Relaxed structures from a DFT study of these cases:
- the reaction O-H* + HfCl4 → O-HfCl3* + HCl at a full inhibitor layer of acetylacetone (enol) (bound by Hacac + OH* → C5H7O2* + H2O; 3.3 per nm²), less one molecule per cell, on amorphous HfO2 with 6.7 OH per nm²
- HfCl4 adsorbed on a full inhibitor layer of acetylacetone (enol) (bound by Hacac + OH* → C5H7O2* + H2O; 3.3 per nm²), less one molecule per cell, on amorphous HfO2 with 6.7 OH per nm²
- the reaction [C5H7O2]* + HfCl4 → Cl* + [C5H7O2]HfCl3* at a full inhibitor layer of acetylacetone (enol) (bound by Hacac + OH* → C5H7O2* + H2O; 3.3 per nm²), less one molecule per cell, on amorphous HfO2 with 6.7 OH per nm²
- the reaction O-H* + HfCl4 → O-HfCl3* + HCl at a full inhibitor layer of acetylacetone (enol) (bound by Hacac + OH* → C5H7O2* + H2O; 3.3 per nm²) on amorphous HfO2 with 6.7 OH per nm²
- the reaction [C5H7O2]* + HfCl4 → Cl* + [C5H7O2]HfCl3* at a full inhibitor layer of acetylacetone (enol) (bound by Hacac + OH* → C5H7O2* + H2O; 3.3 per nm²) on amorphous HfO2 with 6.7 OH per nm²
- HfCl4 adsorbed on a full inhibitor layer of acetylacetone (enol) (bound by Hacac + OH* → C5H7O2* + H2O; 3.3 per nm²) on amorphous HfO2 with 6.7 OH per nm²

They can include metastable forms and reference structures, such as a clean host or a free molecule. Learned potentials proposed many of the starting structures, and made any amorphous part.

A slab (C20Cl4H38Hf29O67), relaxed in r2SCAN+rVV10 with the first 49 atoms held:
158
Lattice="11.0452 0 0 -0.3012 10.8186 0 0 0 32.5" pbc="T T F"
H 3.936 6.808 6
O 4.147 7.473 6.655
H 0.503 1.544 7.021
H 2.618 3.776 7.005
O 1.034 0.885 7.479
O 1.971 3.436 7.627
H 6.892 8.544 7.691
O 1.544 9.102 7.869
O 9.528 8.735 8.066
Hf 3.057 7.979 8.209
H 4.377 10.627 8.22
O 2.018 6.307 8.3
O 4.565 9.685 8.312
O 6.901 8.257 8.61
Hf -0.088 9.996 8.559
O 10.165 4.413 8.75
Hf 2.333 1.742 8.914
O 4.261 1.958 8.916
Hf 1.026 4.792 8.981
H 6.879 6.044 8.958
O 9.872 0.572 9.287
O 6.962 5.309 9.578
O 7.571 2.533 9.751
Hf 8.725 8.243 9.782
O 1.72 0.124 9.932
Hf 5.617 9.168 10.042
O 1.548 3.061 10.13
Hf 8.717 4.309 10.109
O 3.958 7.954 10.117
Hf 5.618 2.347 10.356
O 9.403 6.454 10.389
O 10.53 9.066 10.431
O 5.564 0.263 10.567
Hf 8.797 1.012 10.78
O 7.66 9.826 10.836
O 0.983 5.385 10.872
O 5.046 4.194 10.951
O 6.887 7.56 10.973
O 9.74 2.813 11.216
Hf 6.206 5.764 11.69
O 1.466 8.172 11.661
Hf 0.733 10.249 11.7
Hf -0.152 6.857 11.828
Hf 0.517 3.438 11.92
O 7.726 4.499 11.956
O 4.279 2.079 12.061
O 6.846 1.814 12.203
Hf 3.387 7.977 12.179
O 5.192 9.052 12.168
O 9.965 0.174 12.243
O 0.994 1.49 12.331
O 4.186 6.138 12.38
O 10.281 5.054 12.571
O 2.782 10.183 12.56
Hf 5.209 0.313 12.667
Hf 4.034 3.942 12.835
O 9.404 8.106 12.789
Hf 7.356 8.679 12.788
O 2.052 4.029 13.221
O 6.807 6.851 13.495
Hf 7.433 3.177 13.589
O 6.686 10.434 13.571
O 5.775 4.289 13.65
O 0.429 9.901 13.7
O 0.441 6.873 13.872
Hf 10.735 1.08 13.952
O -0.078 3.164 14.158
O 8.828 1.754 14.287
O 3.024 8.15 14.272
O 4.348 0.247 14.546
Hf 10.273 5.12 14.543
O 8.31 4.756 14.704
Hf 10.113 8.606 14.702
Hf 2.222 10.14 14.657
O 3.773 2.847 14.833
O 7.947 8.688 14.899
O 1.511 1.238 15.016
O 6.534 1.848 15.069
H 5.067 6.631 15.088
Hf 1.821 3.303 15.174
O 3.265 5.418 15.171
Hf 7.922 0.192 15.266
O 9.629 10.511 15.321
Hf 7.567 6.609 15.449
Hf 1.827 6.873 15.352
O 9.616 6.811 15.586
O 0.819 5.088 15.783
O 0.972 8.651 15.836
O 5.512 6.455 15.935
Hf 4.832 1.61 15.995
O 5.847 10.437 16.367
O 3.075 0.171 16.743
H 4.128 8.747 16.676
O 5.507 3.515 16.802
H 6.44 3.839 16.794
Hf 4.19 5.016 16.835
H 0.402 0.427 17.006
O 7.525 5.075 17.065
O 2.72 3.545 17.248
Cl 10.78 2.775 17.277
O 8.294 0.702 17.377
O 7.892 7.69 17.38
O 2.725 6.575 17.523
H 0.555 9.663 17.474
C 5.753 9.813 17.501
C 4.637 8.857 17.628
C 2.346 0.299 17.806
C 0.627 10.7 17.786
H 5.049 7.895 17.916
O 4.983 1.422 18.179
C 8.031 4.97 18.23
H 0.559 7.695 18.21
H 8.093 2.857 18.25
C 8.533 7.339 18.416
H 3.94 9.182 18.402
C 7.897 0.215 18.48
O 5.071 5.702 18.635
C 6.591 10.06 18.556
H 0.452 0.06 18.748
H -0.084 5.305 18.651
C 2.519 7.025 18.734
H 9.463 9.247 18.726
Hf 1.542 3.298 18.89
C 7.851 3.674 18.93
C 8.692 6.02 18.855
C 2.875 0.8 18.999
C 1.303 7.823 18.992
H 1.579 8.876 19.051
C 4.246 1.131 19.153
H 6.794 3.572 19.2
O 0.675 5.031 19.19
C 9.102 8.401 19.308
H 9.435 1.25 19.541
H 6.397 9.56 19.494
C 8.508 0.723 19.74
C 4.655 6.264 19.701
H 8.472 3.612 19.822
H 9.133 5.855 19.829
C 3.403 6.87 19.789
H 2.288 0.653 19.895
H 9.889 8 19.94
H 0.895 7.553 19.964
H 8.316 8.759 19.972
H 7.815 1.418 20.218
C 4.855 1.059 20.516
Cl 3.303 3.773 20.457
H 8.382 10.742 20.458
H 5.337 0.082 20.613
H 5.618 1.826 20.633
H 6.467 6.905 20.581
Cl 0.36 2.139 20.68
H 0.33 5.485 20.686
H 3.093 7.272 20.744
C 5.602 6.292 20.852
H 5.98 5.285 21.033
H 4.105 1.159 21.297
H 5.144 6.684 21.757
Cl -0.02 6 21.878

A slab (C20Cl3H37Hf29O67), relaxed in r2SCAN+rVV10 with the first 49 atoms held:
156
Lattice="11.0452 0 0 -0.3012 10.8186 0 0 0 32.5" pbc="T T F"
H 3.936 6.808 6
O 4.147 7.473 6.655
H 0.503 1.544 7.021
H 2.618 3.776 7.005
O 1.034 0.885 7.479
O 1.971 3.436 7.627
H 6.892 8.544 7.691
O 1.544 9.102 7.869
O 9.528 8.735 8.066
Hf 3.057 7.979 8.209
H 4.377 10.627 8.22
O 2.018 6.307 8.3
O 4.565 9.685 8.312
O 6.901 8.257 8.61
Hf -0.088 9.996 8.559
O 10.165 4.413 8.75
Hf 2.333 1.742 8.914
O 4.261 1.958 8.916
Hf 1.026 4.792 8.981
H 6.879 6.044 8.958
O 9.872 0.572 9.287
O 6.962 5.309 9.578
O 7.571 2.533 9.751
Hf 8.725 8.243 9.782
O 1.72 0.124 9.932
Hf 5.617 9.168 10.042
O 1.548 3.061 10.13
Hf 8.717 4.309 10.109
O 3.958 7.954 10.117
Hf 5.618 2.347 10.356
O 9.403 6.454 10.389
O 10.53 9.066 10.431
O 5.564 0.263 10.567
Hf 8.797 1.012 10.78
O 7.66 9.826 10.836
O 0.983 5.385 10.872
O 5.046 4.194 10.951
O 6.887 7.56 10.973
O 9.74 2.813 11.216
Hf 6.206 5.764 11.69
O 1.466 8.172 11.661
Hf 0.733 10.249 11.7
Hf -0.152 6.857 11.828
Hf 0.517 3.438 11.92
O 7.726 4.499 11.956
O 4.279 2.079 12.061
O 6.846 1.814 12.203
Hf 3.387 7.977 12.179
O 5.192 9.052 12.168
O 9.964 0.173 12.245
O 0.992 1.489 12.33
O 4.186 6.138 12.38
O 10.281 5.054 12.571
O 2.782 10.183 12.561
Hf 5.209 0.313 12.667
Hf 4.033 3.942 12.835
O 9.404 8.106 12.79
Hf 7.357 8.681 12.785
O 2.052 4.027 13.225
O 6.807 6.852 13.492
Hf 7.432 3.176 13.589
O 5.776 4.289 13.649
O 6.688 10.435 13.572
O 0.429 9.899 13.701
O 0.44 6.872 13.872
Hf 10.735 1.079 13.952
O -0.078 3.162 14.155
O 8.828 1.753 14.288
O 3.021 8.15 14.271
O 4.347 0.255 14.544
Hf 10.273 5.118 14.542
O 8.31 4.757 14.702
Hf 10.115 8.606 14.703
Hf 2.224 10.143 14.658
O 3.775 2.853 14.839
O 7.948 8.688 14.898
O 1.518 1.233 15.009
O 6.537 1.849 15.071
H 5.069 6.615 15.085
Hf 1.818 3.298 15.18
O 3.266 5.424 15.172
Hf 7.922 0.193 15.267
O 9.629 10.511 15.327
Hf 7.566 6.612 15.442
Hf 1.825 6.873 15.35
O 9.616 6.81 15.587
O 0.818 5.086 15.785
O 0.971 8.649 15.84
O 5.517 6.444 15.931
Hf 4.833 1.613 15.998
O 5.84 10.434 16.354
H 4.137 8.723 16.616
O 3.088 0.175 16.747
O 5.516 3.52 16.802
H 6.448 3.84 16.797
Hf 4.187 5.009 16.834
H 0.422 0.354 17.015
O 7.54 5.085 17.067
Cl 10.805 2.712 17.241
O 2.724 3.547 17.247
O 8.274 0.692 17.391
O 7.879 7.698 17.374
O 2.727 6.583 17.53
H 0.611 9.617 17.536
C 5.733 9.799 17.479
C 4.618 8.84 17.582
C 2.37 0.289 17.82
C 0.659 10.665 17.812
H 5.025 7.882 17.889
O 5 1.429 18.179
H 8.157 2.867 18.224
C 8.077 4.981 18.216
H 0.566 7.699 18.223
H 3.899 9.169 18.333
C 8.545 7.357 18.398
C 7.862 0.198 18.486
H -0.051 5.356 18.506
C 6.56 10.039 18.545
O 5.081 5.696 18.632
C 2.523 7.017 18.744
H 9.446 9.283 18.685
H 0.481 0.046 18.768
C 8.735 6.041 18.83
Hf 1.513 3.342 18.882
C 7.929 3.68 18.914
C 2.905 0.782 19.012
C 1.277 7.761 19.042
O 0.669 5.044 19.07
C 4.267 1.138 19.158
H 6.88 3.571 19.212
H 1.509 8.807 19.245
C 9.105 8.435 19.277
H 6.359 9.528 19.476
H 9.434 1.141 19.589
C 4.674 6.269 19.693
C 8.455 0.703 19.756
H 8.577 3.615 19.786
H 9.229 5.87 19.777
C 3.426 6.881 19.786
H 2.313 0.658 19.908
H 0.842 7.337 19.945
H 9.914 8.056 19.894
H 8.324 8.785 19.949
H 7.806 1.48 20.162
C 4.884 1.094 20.52
Cl 3.29 3.777 20.466
H 6.517 6.852 20.548
H 8.215 10.743 20.515
H 5.409 0.139 20.617
H 5.614 1.893 20.631
Cl 0.333 2.151 20.671
H 3.129 7.289 20.742
C 5.625 6.291 20.843
H 5.952 5.271 21.053
H 4.134 1.169 21.303
H 5.187 6.729 21.736

A slab (C20Cl4H38Hf29O67), relaxed in r2SCAN+rVV10 with the first 49 atoms held:
158
Lattice="11.0452 0 0 -0.3012 10.8186 0 0 0 32.5" pbc="T T F"
H 3.936 6.808 6
O 4.147 7.473 6.655
H 0.503 1.544 7.021
H 2.618 3.776 7.005
O 1.034 0.885 7.479
O 1.971 3.436 7.627
H 6.892 8.544 7.691
O 1.544 9.102 7.869
O 9.528 8.735 8.066
Hf 3.057 7.979 8.209
H 4.377 10.627 8.22
O 2.018 6.307 8.3
O 4.565 9.685 8.312
O 6.901 8.257 8.61
Hf -0.088 9.996 8.559
O 10.165 4.413 8.75
Hf 2.333 1.742 8.914
O 4.261 1.958 8.916
Hf 1.026 4.792 8.981
H 6.879 6.044 8.958
O 9.872 0.572 9.287
O 6.962 5.309 9.578
O 7.571 2.533 9.751
Hf 8.725 8.243 9.782
O 1.72 0.124 9.932
Hf 5.617 9.168 10.042
O 1.548 3.061 10.13
Hf 8.717 4.309 10.109
O 3.958 7.954 10.117
Hf 5.618 2.347 10.356
O 9.403 6.454 10.389
O 10.53 9.066 10.431
O 5.564 0.263 10.567
Hf 8.797 1.012 10.78
O 7.66 9.826 10.836
O 0.983 5.385 10.872
O 5.046 4.194 10.951
O 6.887 7.56 10.973
O 9.74 2.813 11.216
Hf 6.206 5.764 11.69
O 1.466 8.172 11.661
Hf 0.733 10.249 11.7
Hf -0.152 6.857 11.828
Hf 0.517 3.438 11.92
O 7.726 4.499 11.956
O 4.279 2.079 12.061
O 6.846 1.814 12.203
Hf 3.387 7.977 12.179
O 5.192 9.052 12.168
O 9.963 0.165 12.243
O 0.993 1.492 12.295
O 4.168 6.122 12.377
O 10.256 5.046 12.575
O 2.803 10.182 12.555
Hf 5.19 0.303 12.673
Hf 4.031 3.936 12.802
O 9.417 8.102 12.78
Hf 7.369 8.717 12.755
O 2.08 4.079 13.311
O 6.781 6.893 13.459
O 6.683 10.458 13.542
Hf 7.408 3.181 13.596
O 5.747 4.318 13.625
O 0.434 9.893 13.674
Hf 10.745 1.07 13.933
O 0.462 6.792 13.892
O -0.055 3.141 14.09
O 8.836 1.773 14.217
O 2.994 8.124 14.261
Hf 10.24 5.085 14.549
O 4.389 0.221 14.579
Hf 10.147 8.626 14.694
Hf 2.247 10.1 14.664
O 8.263 4.773 14.757
O 1.604 1.169 14.886
O 7.966 8.737 14.858
O 6.522 1.877 15.035
O 3.78 2.884 14.96
Hf 7.945 0.231 15.217
Hf 1.823 3.17 15.195
H 5.112 6.033 15.283
Hf 7.559 6.686 15.34
O 9.644 10.531 15.33
Hf 1.806 6.894 15.439
O 9.615 6.829 15.525
O 0.985 8.734 15.8
O 0.758 4.922 15.864
O 3.323 5.729 15.915
Hf 4.873 1.579 16.028
O 5.712 6.138 16.044
O 5.997 10.438 16.442
O 3.14 0.17 16.801
Cl 0.125 2.344 17.014
O 5.442 3.49 16.973
H 5.024 8.206 17.11
O 8.293 1.195 17.154
H 0.266 10.585 17.233
O 7.587 7.405 17.296
H 6.297 3.404 17.412
O 2.567 3.835 17.433
Hf 4.402 5.173 17.499
O 1.209 6.598 17.492
H 9.34 9.248 17.625
C 6.167 9.895 17.62
Cl 9.215 4.666 17.773
H 10.249 7.764 17.916
C 2.539 0.183 17.957
C 5.185 8.853 17.971
H 2.655 3.152 18.123
Hf 0.553 4.7 18.065
C 0.891 10.391 18.099
O 5.159 1.328 18.157
H 1.346 7.208 18.222
H 0.991 9.306 18.166
H 4.23 9.327 18.207
C 8.178 0.674 18.3
C 9.465 8.413 18.315
C 8.219 7.6 18.383
C 7.12 10.322 18.516
O 6.149 5.633 18.654
O 3.587 6.657 18.761
H 5.517 8.26 18.818
H 0.414 10.764 19.004
C 3.146 0.641 19.119
C 4.491 1.019 19.183
H 9.918 1.395 19.284
H 9.786 8.771 19.291
C 8.838 1.362 19.445
H 8.528 2.41 19.458
O 4.1 4.086 19.491
H 7.172 9.832 19.478
C 6.961 5.893 19.59
C 7.837 6.989 19.576
H 2.454 8.71 19.729
H 2.59 0.545 20.039
Cl 0.94 3.134 19.951
C 3.477 6.855 20.029
Cl 0.229 6.174 20.077
H 8.618 0.89 20.401
H 8.488 7.118 20.43
H 5.84 0.045 20.459
C 5.227 0.949 20.483
H 6.57 3.997 20.489
C 3.079 8.227 20.477
H 5.907 1.794 20.583
H 3.97 8.847 20.605
C 3.871 4.52 20.658
C 7.077 4.927 20.739
H 8.129 4.737 20.959
C 3.668 5.87 20.977
H 4.558 0.89 21.336
H 2.542 8.187 21.423
H 3.257 2.651 21.454
H 6.617 5.351 21.635
C 3.797 3.534 21.786
H 3.472 6.122 22.009
H 4.807 3.239 22.083
H 3.292 3.961 22.649

A slab (C20Cl4H38Hf29O67), relaxed in r2SCAN+rVV10 with the first 49 atoms held:
158
Lattice="11.0452 0 0 -0.3012 10.8186 0 0 0 32.5" pbc="T T F"
H 3.936 6.808 6
O 4.147 7.473 6.655
H 0.503 1.544 7.021
H 2.618 3.776 7.005
O 1.034 0.885 7.479
O 1.971 3.436 7.627
H 6.892 8.544 7.691
O 1.544 9.102 7.869
O 9.528 8.735 8.066
Hf 3.057 7.979 8.209
H 4.377 10.627 8.22
O 2.018 6.307 8.3
O 4.565 9.685 8.312
O 6.901 8.257 8.61
Hf -0.088 9.996 8.559
O 10.165 4.413 8.75
Hf 2.333 1.742 8.914
O 4.261 1.958 8.916
Hf 1.026 4.792 8.981
H 6.879 6.044 8.958
O 9.872 0.572 9.287
O 6.962 5.309 9.578
O 7.571 2.533 9.751
Hf 8.725 8.243 9.782
O 1.72 0.124 9.932
Hf 5.617 9.168 10.042
O 1.548 3.061 10.13
Hf 8.717 4.309 10.109
O 3.958 7.954 10.117
Hf 5.618 2.347 10.356
O 9.403 6.454 10.389
O 10.53 9.066 10.431
O 5.564 0.263 10.567
Hf 8.797 1.012 10.78
O 7.66 9.826 10.836
O 0.983 5.385 10.872
O 5.046 4.194 10.951
O 6.887 7.56 10.973
O 9.74 2.813 11.216
Hf 6.206 5.764 11.69
O 1.466 8.172 11.661
Hf 0.733 10.249 11.7
Hf -0.152 6.857 11.828
Hf 0.517 3.438 11.92
O 7.726 4.499 11.956
O 4.279 2.079 12.061
O 6.846 1.814 12.203
Hf 3.387 7.977 12.179
O 5.192 9.052 12.168
O 9.988 0.177 12.233
O 1.015 1.5 12.36
O 4.185 6.152 12.361
O 10.268 5.045 12.572
O 2.794 10.189 12.604
Hf 5.192 0.313 12.686
Hf 4.036 3.957 12.801
O 9.408 8.123 12.773
Hf 7.354 8.693 12.782
O 2.038 4.099 13.151
O 6.808 6.859 13.499
Hf 7.417 3.173 13.6
O 5.78 4.316 13.614
O 6.676 10.442 13.584
O 0.446 9.917 13.71
O 0.405 6.865 13.871
Hf 10.727 1.071 13.962
O -0.078 3.152 14.167
O 8.819 1.751 14.284
O 3.04 8.129 14.291
Hf 10.238 5.121 14.542
O 4.395 0.209 14.619
O 3.764 2.805 14.606
Hf 10.115 8.613 14.695
Hf 2.235 10.14 14.705
O 8.279 4.741 14.78
O 7.948 8.701 14.865
Hf 1.854 3.321 15.047
O 1.494 1.249 15.09
O 6.514 1.831 15.123
O 3.245 5.337 15.146
Hf 7.908 0.18 15.299
Hf 1.817 6.877 15.349
H 4.953 7.162 15.304
O 9.623 10.508 15.325
Hf 7.539 6.667 15.452
O 9.588 6.812 15.56
O 0.792 5.004 15.782
O 0.961 8.664 15.828
Hf 4.743 1.74 15.966
O 5.448 6.717 16.016
O 5.463 3.718 16.607
H 6.41 3.944 16.648
O 6.089 10.253 16.61
O 3.196 0.214 16.805
Hf 4.175 5.247 16.817
O 2.942 3.354 16.983
O 7.344 5.332 17.162
H 0.545 0.442 17.308
O 8.509 0.966 17.305
O 2.704 6.718 17.258
O 8.024 7.882 17.313
H 4.233 8.904 17.607
H 0.795 9.656 17.673
H 2.632 3.058 17.848
C 2.563 0.34 17.934
H 0.484 4.598 17.917
C 6.097 9.905 17.852
C 0.86 10.69 18.013
O 5.157 1.608 18.092
H 2.51 7.189 18.085
H 5.533 7.934 18.307
C 5.074 8.926 18.297
H 0.275 2.886 18.399
H 8.042 3.149 18.402
C 7.797 5.246 18.366
C 8.615 7.534 18.374
H 9.615 9.412 18.426
C 8.272 0.53 18.477
C 0.191 3.925 18.723
C 6.992 10.406 18.783
H 10.185 4.131 18.938
C 7.599 3.927 19.028
C 8.466 6.277 18.987
H 10.563 8.034 19.033
C 9.571 8.495 19.004
H 0.471 10.781 19.024
C 3.155 0.881 19.069
C 4.468 1.371 19.125
H 6.532 3.706 19.083
H 9.842 1.764 19.258
H 4.733 9.134 19.309
Cl 4.349 5.286 19.412
C 9.107 1.053 19.617
H 6.9 10.068 19.808
C 1.005 4.203 19.938
H 2.608 0.796 19.995
H 8.025 3.905 20.03
H 8.912 6.116 19.959
Cl 2.24 8.31 19.962
H 9.298 8.705 20.041
H 9.612 0.224 20.115
O 1.355 5.419 20.105
H 8.478 1.533 20.369
H 6.164 1.61 20.384
C 5.08 1.665 20.458
H 0.913 2.202 20.675
H 4.812 2.686 20.752
C 1.339 3.182 20.834
H 4.719 0.978 21.224
Hf 2.732 6.391 21.359
C 2.2 3.367 21.914
O 2.828 4.468 22.122
Cl 4.8 7.125 22.251
H 2.1 1.308 22.557
C 2.442 2.281 22.907
Cl 1.233 7.03 23.043
H 3.499 2.243 23.169
H 1.898 2.529 23.823

A slab (C15Cl4H32Hf29O66), relaxed in r2SCAN+rVV10 with the first 49 atoms held:
146
Lattice="11.0452 0 0 -0.3012 10.8186 0 0 0 32.5" pbc="T T F"
H 3.936 6.808 6
O 4.147 7.473 6.655
H 0.503 1.544 7.021
H 2.618 3.776 7.005
O 1.034 0.885 7.479
O 1.971 3.436 7.627
H 6.892 8.544 7.691
O 1.544 9.102 7.869
O 9.528 8.735 8.066
Hf 3.057 7.979 8.209
H 4.377 10.627 8.22
O 2.018 6.307 8.3
O 4.565 9.685 8.312
O 6.901 8.257 8.61
Hf -0.088 9.996 8.559
O 10.165 4.413 8.75
Hf 2.333 1.742 8.914
O 4.261 1.958 8.916
Hf 1.026 4.792 8.981
H 6.879 6.044 8.958
O 9.872 0.572 9.287
O 6.962 5.309 9.578
O 7.571 2.533 9.751
Hf 8.725 8.243 9.782
O 1.72 0.124 9.932
Hf 5.617 9.168 10.042
O 1.548 3.061 10.13
Hf 8.717 4.309 10.109
O 3.958 7.954 10.117
Hf 5.618 2.347 10.356
O 9.403 6.454 10.389
O 10.53 9.066 10.431
O 5.564 0.263 10.567
Hf 8.797 1.012 10.78
O 7.66 9.826 10.836
O 0.983 5.385 10.872
O 5.046 4.194 10.951
O 6.887 7.56 10.973
O 9.74 2.813 11.216
Hf 6.206 5.764 11.69
O 1.466 8.172 11.661
Hf 0.733 10.249 11.7
Hf -0.152 6.857 11.828
Hf 0.517 3.438 11.92
O 7.726 4.499 11.956
O 4.279 2.079 12.061
O 6.846 1.814 12.203
Hf 3.387 7.977 12.179
O 5.192 9.052 12.168
O 9.993 0.181 12.238
O 1.02 1.501 12.361
O 4.177 6.149 12.367
O 10.281 5.041 12.574
O 2.806 10.206 12.62
Hf 5.15 0.313 12.693
Hf 4.036 3.955 12.787
O 9.401 8.118 12.775
Hf 7.346 8.676 12.789
O 2.049 4.116 13.157
O 6.798 6.861 13.495
Hf 7.398 3.189 13.597
O 5.768 4.352 13.602
O 6.647 10.449 13.588
O 0.438 9.92 13.71
O 0.425 6.85 13.881
Hf 10.746 1.074 13.967
O -0.066 3.149 14.178
O 8.804 1.738 14.265
O 3.01 8.107 14.255
Hf 10.255 5.136 14.549
O 3.808 2.769 14.576
O 4.406 0.141 14.716
O 8.289 4.749 14.696
Hf 10.116 8.607 14.689
Hf 2.215 10.09 14.73
O 7.925 8.72 14.874
Hf 1.88 3.343 15.05
O 1.516 1.232 15.084
O 6.463 1.89 15.075
H 5.128 6.138 15.089
Hf 7.87 0.219 15.227
O 3.225 5.235 15.318
O 9.59 10.517 15.33
Hf 1.884 6.834 15.373
Hf 7.535 6.621 15.47
O 9.581 6.84 15.547
O 0.785 4.989 15.824
O 0.971 8.64 15.812
Hf 4.698 1.735 15.989
O 5.541 6.23 15.968
O 3.043 0.093 16.908
O 3.015 3.104 16.909
O 5.512 3.571 16.889
H 6.454 3.806 16.867
O 6.435 0.035 16.952
H 0.029 10.79 17.033
Hf 4.124 5.095 17.117
H 5.691 10.001 17.093
O 8.09 5.161 17.162
O 2.895 6.895 17.23
O 7.561 7.793 17.287
Cl 8.754 1.473 17.534
H 10.163 3.653 17.599
H 2.603 2.907 17.762
C 2.246 0.285 17.895
H 2.914 7.561 17.92
H 0.659 9.41 17.873
C 0.59 10.498 17.924
C 9.033 5.412 17.978
C 8.486 7.78 18.172
H 8.938 9.849 18.249
C 9.932 4.305 18.438
O 4.809 1.495 18.474
C 9.292 6.693 18.47
O 5.329 5.974 18.654
H 10.86 4.712 18.835
H 0.048 10.806 18.814
O 2.993 4.658 18.901
C 8.679 9.038 18.932
Hf 6.83 0.945 18.956
C 2.585 1.047 19.032
H 9.44 3.696 19.199
H 10.088 6.824 19.19
C 3.85 1.491 19.353
H 7.732 9.281 19.413
Cl 5.247 9.744 19.614
Cl 6.863 3.229 19.682
H 9.439 8.966 19.707
H 1.838 1.107 19.809
C 5.249 6.104 19.913
C 3.019 5.099 20.107
H 7.336 6.081 20.255
H 6.581 7.664 20.404
H 1 5.45 20.648
C 4.088 5.794 20.648
C 6.456 6.604 20.63
C 4.132 1.935 20.748
H 4.469 2.973 20.756
H 1.48 3.767 20.75
Cl 8.109 0.548 20.938
C 1.818 4.786 20.944
H 4.942 1.343 21.184
H 3.249 1.816 21.373
H 4.068 6.037 21.701
H 6.37 6.481 21.708
H 2.006 4.925 22.006

A slab (C15H32Hf28O66), relaxed in r2SCAN+rVV10 with the first 49 atoms held:
141
Lattice="11.0452 0 0 -0.3012 10.8186 0 0 0 30" pbc="T T F"
H 3.936 6.808 6
O 4.147 7.473 6.655
H 0.503 1.544 7.021
H 2.618 3.776 7.005
O 1.034 0.885 7.479
O 1.971 3.436 7.627
H 6.892 8.544 7.691
O 1.544 9.102 7.87
O 9.528 8.735 8.066
Hf 3.057 7.979 8.209
H 4.377 10.627 8.22
O 2.018 6.307 8.3
O 4.565 9.685 8.312
O 6.901 8.257 8.61
Hf -0.088 9.996 8.559
O 10.165 4.413 8.75
Hf 2.333 1.742 8.914
O 4.261 1.958 8.916
Hf 1.026 4.792 8.981
H 6.879 6.044 8.958
O 9.872 0.572 9.287
O 6.962 5.309 9.578
O 7.571 2.533 9.751
Hf 8.725 8.243 9.782
O 1.72 0.124 9.932
Hf 5.617 9.168 10.042
O 1.548 3.061 10.13
Hf 8.717 4.309 10.109
O 3.958 7.954 10.117
Hf 5.618 2.347 10.356
O 9.403 6.454 10.389
O 10.53 9.066 10.431
O 5.564 0.263 10.567
Hf 8.797 1.012 10.78
O 7.66 9.826 10.836
O 0.983 5.385 10.872
O 5.046 4.194 10.951
O 6.887 7.56 10.973
O 9.74 2.813 11.216
Hf 6.206 5.764 11.69
O 1.466 8.172 11.661
Hf 0.733 10.249 11.7
Hf -0.152 6.857 11.828
Hf 0.517 3.438 11.92
O 7.726 4.499 11.956
O 4.279 2.079 12.061
O 6.846 1.814 12.203
Hf 3.387 7.977 12.179
O 5.192 9.052 12.168
O 9.976 0.18 12.26
O 1.013 1.497 12.36
O 4.185 6.155 12.38
O 10.288 5.044 12.597
O 2.797 10.203 12.608
Hf 5.131 0.315 12.682
Hf 7.366 8.683 12.747
Hf 4.057 3.938 12.821
O 9.415 8.115 12.774
O 2.066 4.1 13.157
O 6.806 6.869 13.479
O 6.666 10.457 13.494
Hf 7.424 3.198 13.587
O 5.798 4.371 13.599
O 0.441 9.923 13.721
O 0.396 6.863 13.906
Hf 10.761 1.083 13.984
O -0.037 3.157 14.186
O 8.847 1.782 14.278
O 3.002 8.111 14.261
O 3.846 2.769 14.613
Hf 10.258 5.141 14.58
O 4.411 0.168 14.667
Hf 10.123 8.621 14.708
Hf 2.232 10.118 14.74
O 8.29 4.769 14.76
O 7.94 8.747 14.82
Hf 7.871 0.186 15.124
O 1.53 1.222 15.098
O 6.526 1.928 15.055
Hf 1.923 3.324 15.061
H 5.047 6.317 15.054
O 3.221 5.252 15.303
Hf 7.503 6.675 15.428
Hf 1.864 6.847 15.369
O 9.599 10.539 15.396
O 9.556 6.862 15.614
O 0.787 4.982 15.843
O 0.963 8.652 15.837
O 5.48 6.354 15.925
Hf 4.83 1.675 16.041
O 6.224 10.812 16.65
H 6.472 3.931 16.787
O 3.162 0.064 16.885
O 3.049 3.099 16.927
O 5.542 3.664 16.869
H 6.075 9.922 16.992
Hf 4.131 5.115 17.065
H 0.508 0.166 17.224
O 7.706 5.329 17.202
O 7.44 7.992 17.218
O 2.786 6.839 17.257
H 2.668 2.921 17.797
H 0.738 9.465 17.856
C 2.488 0.215 17.977
H 2.649 7.423 18.004
C 0.781 10.54 18.043
O 5.075 1.509 18.237
H 9.162 9.806 18.198
C 8.298 5.497 18.309
C 8.177 7.939 18.251
H 9.346 3.665 18.539
O 5.167 6.243 18.639
C 8.661 6.752 18.811
O 3.082 4.591 18.932
C 8.508 9.259 18.886
H 7.607 9.864 18.999
H 0.326 10.788 19
C 3.007 0.832 19.119
H 7.691 3.634 19.128
C 8.596 4.246 19.083
C 4.303 1.37 19.216
H 5.53 8.748 19.436
C 4.71 6.814 19.672
H 9.234 6.804 19.728
H 9.013 9.151 19.845
H 2.386 0.839 20.004
C 2.802 5.299 19.953
H 8.96 4.45 20.089
H 0.729 4.917 20.11
C 5.497 7.972 20.206
C 3.527 6.428 20.329
H 6.528 7.658 20.379
C 4.82 1.841 20.547
H 4.954 2.926 20.495
H 5.805 1.405 20.723
C 1.614 4.846 20.748
H 1.734 3.791 21.006
H 5.069 8.384 21.118
H 3.224 6.972 21.213
H 4.154 1.597 21.372
H 1.461 5.433 21.651
